Relaxed structures: amorphous Zr42Hf35Si23 oxide

A learned potential made each cell by melting and quenching, and DFT then relaxed it at 0 K.

A cell of the glass, with its volume free (Hf12O68Si8Zr14), relaxed in r2SCAN+rVV10:
102
Lattice="10.8991 0 0 0 10.8991 0 0 0 10.8991" pbc="T T T"
O 0.082 7.466 0.305
Si 0.349 9.047 0.297
Si 8.174 4.84 0.538
O 7.527 6.328 0.465
O 3.967 7.744 0.516
O 6.187 1.291 0.677
O 3.136 0.612 0.826
O 9.81 4.981 0.819
O 4.3 3.512 1.249
O 5.518 9.68 1.156
Hf 6.629 7.921 1.308
O 7.935 9.575 1.346
O 7.269 4.008 1.646
O 1.958 4.154 1.727
O 0.596 9.534 1.854
O 0.287 1.485 2.038
Zr 4.894 0.434 2.065
Si 3.565 8.029 2.066
Hf 1.831 0.233 2.326
Zr 0.205 4.695 2.563
O 2.222 7.302 2.596
O 3.391 9.571 2.572
O 4.924 7.261 2.769
O 8.613 0.954 2.938
O 9.568 3.358 3.015
Si 9.991 1.754 3.071
Hf 3.451 3.423 3.111
O 7.567 7.733 3.089
O 3.323 1.325 3.301
O 5.578 2.418 3.278
Hf 8.076 9.932 3.299
O 10.636 6.404 3.447
Zr 7.401 3.477 3.622
O 6.194 10.715 3.632
Zr 0.923 8.392 3.718
O 9.883 8.883 3.83
O 3.572 5.245 3.902
O 1.37 3.445 4.038
O 6.062 5.001 4.036
Si 4.874 6.165 4.046
O 1.402 10.486 4.194
Hf 8.875 7.145 4.538
O 10.479 1.566 4.604
O 8.388 5.107 4.772
Hf 5.397 1.229 5.041
Si 0.604 2.648 5.243
O 7.974 9.089 5.263
O 7.147 2.43 5.391
O 5.267 6.845 5.451
O 4.138 10.407 5.634
O 4.122 2.574 5.664
O 1.669 8.53 5.679
O 10.405 6.89 5.994
Zr 2.144 10.68 6.091
O 10.716 3.704 6.155
Zr 6.583 5.376 6.154
O 1.452 1.817 6.348
O 7.996 6.778 6.542
O 8.655 0.265 6.812
Si 8.129 9.65 6.751
O 5.977 0.803 6.959
Zr 9.588 5.206 6.968
O 7.927 4.099 7.237
O 4.921 4.604 7.218
Hf 0.359 8.244 7.171
O 0.483 10.255 7.298
Zr 4.888 9.995 7.522
Zr 7.704 2.057 7.57
O 6.79 9.142 7.562
O 3.371 0.789 7.698
Hf 4.245 2.641 7.732
O 9.254 8.875 7.728
O 9.744 2.181 8.213
Hf 0.775 2.982 8.238
O 0.27 4.943 8.17
O 3.042 9.356 8.238
O 2.656 3.684 8.323
O 6.432 6.116 8.351
O 4.029 6.908 8.377
Si 4.911 5.594 8.526
Zr 10.076 0.204 8.709
O 6.08 2.598 8.724
Zr 7.795 7.484 8.717
O 0.993 7.388 8.766
O 9.323 6.275 8.933
O 1.05 1.102 9.241
O 8.039 0.548 9.287
O 5.061 10.565 9.489
Zr 2.901 0.27 9.694
Zr 2.809 7.723 9.706
O 3.849 2.219 9.893
O 4.707 4.77 9.907
Hf 0.17 5.754 10.032
O 0.812 3.676 10.222
O 7.74 3.943 10.169
O 6.92 8.503 10.175
O 10.184 9.918 10.348
O 2.212 5.854 10.366
O 1.831 9.441 10.531
Hf 6.811 10.518 10.542
Zr 5.906 3.136 10.732
Hf 2.803 3.932 10.651

A cell of the glass, with its volume free (Hf12O68Si8Zr14), relaxed in r2SCAN+rVV10:
102
Lattice="10.8258 0 0 0 10.8258 0 0 0 10.8258" pbc="T T T"
O 0.336 5.891 0.238
O 5.282 8.787 0.183
O 7.884 6.762 0.54
O 2.512 7.683 0.619
O 0.227 0.461 0.698
O 7.331 3.116 0.675
O 0.927 3.17 0.714
O 2.857 10.44 0.939
Zr 7.416 1.052 0.999
Hf 1.925 1.472 1.035
O 5.449 0.437 1.202
O 2.573 5.179 1.289
O 8.697 10.279 1.34
O 5.255 6.576 1.422
Hf 8.682 8.267 1.601
Si 5.396 8.208 1.7
Hf 4.316 4.653 1.847
O 3.988 2.574 1.944
Hf 0.621 4.924 2.044
Zr 2.229 8.923 2.056
O 8.855 1.795 2.341
O 6.834 8.577 2.376
Si 4.868 1.284 2.505
O 9.519 4.617 2.601
O 0.157 9.287 2.585
O 4.239 8.62 2.737
Zr 10.159 0.321 2.873
O 1.295 1.254 2.987
Hf 7.975 3.52 2.975
O 6.195 4.556 3.008
O 6.359 1.639 3.132
O 9.182 7.657 3.348
O 3.872 0.416 3.361
O 1.009 6.469 3.391
O 1.415 3.77 3.575
O 3.967 5.482 3.82
O 2.175 8.988 4.121
O 8.779 10.389 4.192
Si 1.269 2.302 4.273
Si 5.545 5.414 4.308
O 6.374 6.786 4.385
Hf 0.151 8.167 4.478
Zr 7.622 8.287 4.687
Zr 4.082 9.686 4.667
O 6.206 9.907 4.716
O 10.736 1.637 4.912
O 7.884 2.841 4.871
Hf 7.322 0.809 5.057
Zr 1.991 5.445 5.1
O 2.493 2.311 5.307
O 5.612 4.419 5.544
O 9.362 7.519 5.66
O 0.41 4.587 5.828
O 4.27 0.418 5.898
O 0.231 9.625 5.946
O 1.128 7.128 5.996
O 3.484 8.725 6.428
Si 3.133 1.355 6.492
O 8.377 4.947 6.627
O 6.417 1.627 6.694
Hf 6.965 3.638 6.734
Zr 10.065 5.922 6.744
O 7.218 8.644 6.71
O 8.614 0.56 6.771
Zr 10.66 0.679 6.842
O 3.105 5.231 6.756
O 5.241 6.801 6.766
O 1.942 0.378 6.992
Zr 1.646 8.953 7.435
Si 4.45 5.64 7.505
O 3.68 2.343 7.617
Zr 4.858 8.467 7.908
O 5.379 4.421 8.096
Si 7.878 8.311 8.134
O 0.067 2.094 8.299
O 9.113 7.269 8.3
Hf 7.196 0.731 8.389
O 0.19 10.127 8.528
O 5.692 10.199 8.55
O 7.647 2.842 8.644
O 10.631 5.208 8.591
O 1.347 7.45 8.716
O 6.625 7.632 8.94
O 3.283 9.384 8.929
O 8.265 9.703 8.877
O 4.143 6.537 9.004
Zr 4.204 3.048 9.354
Hf 0.498 3.546 9.504
O 2.421 4.297 9.462
O 7.57 5.139 9.623
O 5.639 1.53 9.723
Hf 9.454 6.24 10.029
O 8.441 0.963 10.104
Si 7.978 3.605 10.051
Hf 2.189 6.335 10.082
Zr 9.925 10.229 10.145
O 3.044 1.552 10.175
Zr 4.341 10.622 10.187
Zr 6.028 6.277 10.34
O 9.514 3.916 10.42
O 9.895 8.268 10.745
O 5.019 4.489 10.767

A cell of the glass, with its volume free (Hf11O64Si7Zr14), relaxed in r2SCAN+rVV10:
96
Lattice="10.742 0 0 0 10.742 0 0 0 10.742" pbc="T T T"
O 1.089 3.581 0.246
Zr 3.157 4.644 0.166
O 7.418 2.175 0.546
O 10.038 1.352 0.645
Hf 8.603 6.89 0.911
Hf 6.075 9.532 0.933
O 7.813 10.437 0.881
O 2.174 8.232 1.021
O 5.161 4.151 1.117
Si 8.525 1.102 1.222
Zr 1.424 1.836 1.27
Zr 4.994 2.004 1.35
O 2.451 10.589 1.367
O 7.68 4.893 1.622
O 6.831 7.76 1.699
O 2.325 5.41 1.763
O 10.463 6.246 1.816
O 9.416 8.49 1.868
O 4.467 8.643 2.081
Si 2.845 9.184 2.23
O 5.616 0.336 2.34
Si 6.251 4.526 2.295
O 3.254 2.141 2.476
Si 0.884 5.341 2.546
O 0.506 3.78 2.738
O 8.525 1.417 2.819
O 6.346 3 2.944
O 0.792 1.287 3.129
O 5.652 5.565 3.298
Zr 10.565 7.978 3.272
Hf 5.714 7.527 3.431
O 1.793 8.646 3.446
O 3.538 10.131 3.739
Si 7.612 2.329 3.825
O 0.895 6.156 3.978
O 6.802 9.207 4.099
Hf 2.544 1.178 4.17
Hf 5.49 10.721 4.346
Hf 10.511 2.824 4.387
O 8.577 3.46 4.363
O 9.221 6.974 4.509
O 4.037 7.292 4.595
O 6.837 1.4 4.887
O 9.936 9.399 4.962
O 4.343 1.537 5.085
O 1.798 2.624 5.266
O 6.559 7.014 5.301
Hf 2.828 8.723 5.379
O 10.085 1.241 5.495
O 1.604 10.484 5.54
Zr 8.057 8.335 5.628
O 0.078 4.277 5.727
Hf 10.599 6.268 5.889
O 4.677 9.687 5.943
Si 10.708 10.558 5.85
O 5.562 4.315 6.078
Zr 4.911 6.148 6.207
O 1.362 7.554 6.229
Zr 5.467 2.451 6.567
O 3.043 5.302 6.656
Zr 1.828 3.693 6.947
O 9.347 7.54 7.062
O 3.657 7.878 7.207
O 7.25 2.131 7.297
O 7.247 9.19 7.333
O 10.535 10.373 7.465
O 3.507 2.49 7.634
O 0.43 5.508 7.768
Hf 5.167 9.217 7.842
O 5.342 0.579 8.028
O 5.775 6.925 7.951
Zr 2.225 6.666 8.146
O 0.578 2.685 8.208
Zr 9.206 8.96 8.61
O 8.483 0.199 9.017
O 3.35 9.893 8.952
Hf 6.938 1.437 9.073
Zr 10.324 1.091 9.161
Zr 3.589 1.179 9.176
O 2.168 4.786 9.15
O 1.095 7.846 9.162
O 6.094 3.274 9.339
O 9.057 2.94 9.408
Zr 0.004 4.311 9.445
Si 5.552 6.849 9.569
O 4.027 6.304 9.848
O 1.604 0.909 9.939
O 5.593 8.497 9.911
O 8.449 7.972 10.044
O 10.513 9.89 9.976
O 9.249 5.376 10.265
O 6.677 5.979 10.282
Zr 1.702 9.436 10.251
Hf 7.591 4.124 10.365
O 5.273 0.618 10.54
O 3.472 2.553 10.738

A cell of the glass, with its volume free (Hf12O68Si8Zr14), relaxed in r2SCAN+rVV10:
102
Lattice="10.9294 0 0 0 10.9294 0 0 0 10.9294" pbc="T T T"
O 0.858 8.53 0.013
Hf 7.819 2.816 0.168
O 5.799 9.404 0.329
O 1.43 5.158 0.401
O 9.072 8.957 0.59
O 9.539 6.573 0.67
O 5.892 6.739 0.798
O 2.882 10.318 0.905
Hf 8.875 0.038 1.002
O 7.084 1.109 0.993
O 4.398 2.049 1.114
Zr 4.874 0.108 1.316
O 1.55 2.344 1.264
O 9.388 1.971 1.41
Si 9.305 5.081 1.362
O 7.743 4.417 1.5
Hf 5.708 4.985 1.548
O 0.192 10.901 1.463
O 2.298 7.304 1.684
O 3.728 4.604 1.827
Zr 1.39 9.134 1.974
O 10.544 4.337 2.251
Hf 8.955 7.912 2.314
Zr 1.823 5.499 2.455
Zr 0.07 2.013 2.583
Hf 3.276 2.721 2.661
O 8.5 10.18 2.807
O 8.912 6 2.893
O 3.336 0.701 3.038
O 5.821 10.576 3.013
O 7.149 8.152 3.241
O 10.713 8.355 3.152
Si 7.085 9.742 3.507
O 1.695 3.682 3.581
O 5.828 5.275 3.552
O 2.076 9.497 3.898
O 0.655 6.077 4.071
O 10.079 2.643 4.237
O 3.147 6.012 4.236
Si 2.482 0.089 4.287
O 1.062 0.949 4.304
O 4.262 2.994 4.291
Zr 9.836 4.79 4.307
O 8.011 4.09 4.741
O 4.749 8.886 4.773
Si 6.62 4.832 4.895
Zr 4.709 7.012 5.038
O 7.222 10.152 5.097
Hf 0.175 7.844 5.3
O 3.393 0.417 5.623
Zr 1.968 4.86 5.553
O 6.572 6.262 5.687
O 9.604 9.193 5.717
O 9.658 6.486 5.775
Zr 0.204 2.125 5.921
Hf 5.218 10.473 5.928
O 5.908 3.896 5.999
O 10.897 4.205 6.01
O 5.941 1.387 6.127
Hf 4.241 2.619 6.215
O 2.11 2.776 6.182
Si 8.171 9.509 6.318
O 1.143 6.38 6.607
O 1.189 9.018 6.648
O 3.627 4.622 6.787
O 9.169 2.065 6.868
O 7.235 8.348 6.867
O 4.169 7.078 6.954
Zr 7.334 2.94 7.21
O 0.254 0.535 7.251
O 8.251 4.74 7.513
O 7.971 10.615 7.519
Hf 10.384 5.63 7.624
Zr 7.168 6.558 7.75
Si 0.832 10.018 7.831
O 5.13 10.053 7.785
Si 4.096 5.743 7.913
O 5.196 2.719 8.136
Zr 9.44 0.82 8.523
O 0.223 3.984 8.523
O 5.606 5.525 8.471
O 9.004 6.94 8.592
O 10.391 9.624 8.711
O 1.928 10.415 8.958
O 7.916 2.308 9.13
O 3.049 5.598 9.124
O 0.487 6.712 9.179
Zr 6.44 10.132 9.215
O 6.476 8.002 9.399
O 2.5 2.283 9.848
Hf 4.516 2.479 9.948
O 10.786 1.462 10.005
Hf 10.042 7.988 9.979
O 8.295 10.802 9.984
O 5.142 0.611 10.075
Zr 0.628 3.525 10.317
O 3.901 7.816 10.322
Hf 2.126 6.877 10.42
Zr 1.648 0.53 10.635
Si 5.446 7.896 10.69
O 5.937 3.689 10.862
O 9.58 4.1 10.873

A cell of the glass, with its volume free (Hf12O68Si8Zr14), relaxed in r2SCAN+rVV10:
102
Lattice="10.7641 0 0 0 10.7641 0 0 0 10.7641" pbc="T T T"
O 3.232 8.104 0.15
O 6.622 1.114 0.154
O 8.391 10.024 0.253
Zr 10.673 2.464 0.406
O 5.75 9.214 0.467
O 3.946 0.926 0.616
O 8.762 2.215 0.733
O 1.318 0.99 0.773
O 7.754 4.682 0.826
O 1.225 5.997 0.802
O 5.398 3.332 0.879
O 0.834 8.94 0.882
O 3.892 5.507 1.402
O 9.36 7.167 1.41
Hf 7.871 0.488 1.62
Si 4.533 2.12 1.567
O 0.445 3.653 1.845
O 6.731 7.259 1.891
Hf 5.895 5.206 1.979
Si 6.049 8.755 1.961
O 3.232 2.884 2.139
Hf 0.574 7.271 2.243
Hf 2.186 4.537 2.301
O 9.836 0.462 2.417
Zr 1.01 10.334 2.512
O 5.51 1.244 2.609
O 7.342 9.463 2.714
O 4.758 8.913 2.945
O 2.543 0.596 3.246
O 1.957 8.641 3.151
Hf 8.41 7.524 3.26
O 5.612 3.851 3.386
O 7.624 5.57 3.412
O 1.978 6.262 3.433
O 8.086 1.896 3.58
O 10.212 5.949 3.615
O 10.174 8.595 3.568
O 5.035 6.299 3.672
Si 9.623 1.063 3.983
Zr 9.151 4.091 4.02
Zr 4.345 10.734 3.991
O 10.455 2.464 4.081
Zr 3.514 7.499 4.21
O 1.84 3.99 4.347
O 0.421 0.214 4.465
Hf 6.121 2.341 4.47
O 4.094 1.897 4.759
Zr 1.909 2.051 4.823
O 6.124 0.105 4.962
O 8.874 10.714 4.976
O 7.415 3.878 5.226
Hf 6.424 5.891 5.162
O 7.826 7.466 5.197
O 3.37 9.399 5.217
Zr 0.714 5.699 5.411
Zr 10.392 9.284 5.599
O 9.931 4.489 5.731
O 2.676 6.473 5.876
O 5.113 7.463 5.866
O 10.397 7.255 6.292
O 5.299 4.692 6.423
Zr 7.467 0.02 6.488
O 0.84 2.133 6.454
O 6.158 1.973 6.588
O 8.699 1.918 6.727
O 1.214 9.562 6.734
Si 2.778 9.858 6.708
O 3.134 0.656 6.81
O 8.929 9.306 7.006
O 3.185 3.378 7.24
O 7.502 5.738 7.154
Hf 7.166 3.708 7.27
Hf 3.589 5.351 7.288
Si 5.05 8.143 7.35
O 1.169 5.049 7.491
Hf 8.637 7.332 7.524
O 6.343 9.129 7.511
O 3.673 8.939 7.678
Zr 4.521 1.8 7.907
Zr 1.341 2.994 8.09
Si 9.077 1.726 8.298
O 4.809 6.838 8.33
O 8.029 0.5 8.576
O 5.273 0.329 8.836
O 5.834 3.31 8.802
O 8.444 3.18 8.858
O 10.53 1.603 8.968
O 9.49 6.226 9.164
O 2.92 5.334 9.272
O 1.174 7.815 9.263
O 7.696 8.018 9.289
O 2.713 1.98 9.363
Zr 0.759 5.868 9.468
Hf 6.832 9.984 9.705
O 2.282 10.206 9.761
O 0.502 3.864 9.854
Hf 4.122 6.459 10.374
Si 1.864 8.76 10.36
Si 2.604 0.83 10.498
Zr 7.067 3.033 10.499
O 6.024 6.054 10.62
Zr 8.063 6.604 10.722

A cell of the glass, with its volume free (Hf11O64Si7Zr14), relaxed in r2SCAN+rVV10:
96
Lattice="10.6459 0 0 0 10.6459 0 0 0 10.6459" pbc="T T T"
Hf 2.079 2.501 0.008
O 6.657 9.397 0.042
O 2.546 4.621 0.117
O 3.888 1.654 0.249
O 7.299 6.62 0.225
Si 2.467 8.192 0.533
O 8.796 1.204 0.557
O 0.097 6.102 0.624
O 1.104 9.052 0.554
O 3.921 8.953 0.682
O 9.353 9.34 0.761
O 0.561 1.511 0.919
O 6.021 3.58 0.875
O 8.7 4.088 1.093
O 4.689 5.91 1.141
O 6.223 1.029 1.218
Si 9.908 5.078 1.614
Zr 6.944 5.206 1.619
Zr 7.699 10.192 1.769
O 2.623 2.959 1.949
O 2.536 7.301 1.922
Hf 10.215 8.055 2.06
Zr 4.628 2.161 2.259
Hf 2.909 4.957 2.256
Hf 4.732 7.721 2.32
O 0.19 3.995 2.395
Hf 9.853 2.065 2.454
O 9.22 6.236 2.537
O 6.136 9.159 2.7
O 3.846 0.476 2.839
O 8.198 1.088 3.125
O 6.337 6.561 3.065
O 8.686 8.799 3.111
O 4.323 3.923 3.285
O 0.399 0.909 3.439
O 6.993 4.013 3.446
O 0.8 8.64 3.605
O 1.52 5.651 3.658
O 3.95 6.24 3.676
O 4.002 8.628 3.974
O 5.732 1.643 4.09
O 9.425 3.034 4.324
Zr 2.373 7.424 4.335
Zr 7.148 8.027 4.391
Hf 5.551 4.986 4.509
Hf 4.658 10.535 4.566
Zr 0.239 4.431 4.746
Hf 7.487 2.316 4.817
Hf 0.729 10.355 4.907
O 6.488 9.671 5.247
O 2.673 10.389 5.38
O 10.008 5.896 5.582
O 6.228 6.563 5.648
O 9.42 0.578 5.753
O 8.525 8.184 5.823
O 6.823 3.897 5.97
O 1.755 4.023 5.963
O 4.349 4.623 6.251
O 2.455 7.368 6.292
O 0.293 8.837 6.362
O 4.701 0.765 6.496
O 0.994 1.089 6.556
O 7.137 1.167 6.727
Zr 8.153 9.896 6.857
Si 10.137 1.344 7.037
Si 3.001 4.075 7.011
O 9.909 2.938 7.159
Hf 9.554 7.027 7.181
Si 1.553 8.282 7.281
Zr 6.271 5.249 7.379
Zr 2.819 0.635 7.477
Si 5.835 0.584 7.733
O 3.066 2.67 7.82
O 6.485 9.68 7.946
O 7.823 6.324 7.968
O 2.273 9.41 8.094
O 2.726 5.183 8.225
O 10.093 5.282 8.27
O 0.677 7.315 8.272
O 9.639 0.537 8.359
O 8.808 8.618 8.407
Si 9.774 3.733 8.586
O 4.406 0.076 8.698
O 5.361 6.948 8.704
O 5.398 4.295 8.905
O 8.306 3.459 9.119
O 6.318 1.346 9.172
Zr 7.085 7.898 9.331
O 1.59 0.907 9.381
Zr 1.128 5.658 9.465
O 0.416 3.543 9.605
Zr 4.271 5.626 9.765
O 2.605 7.123 9.982
Zr 10.571 0.107 10.268
Hf 7.297 2.421 10.494
Zr 4.968 10.623 10.566
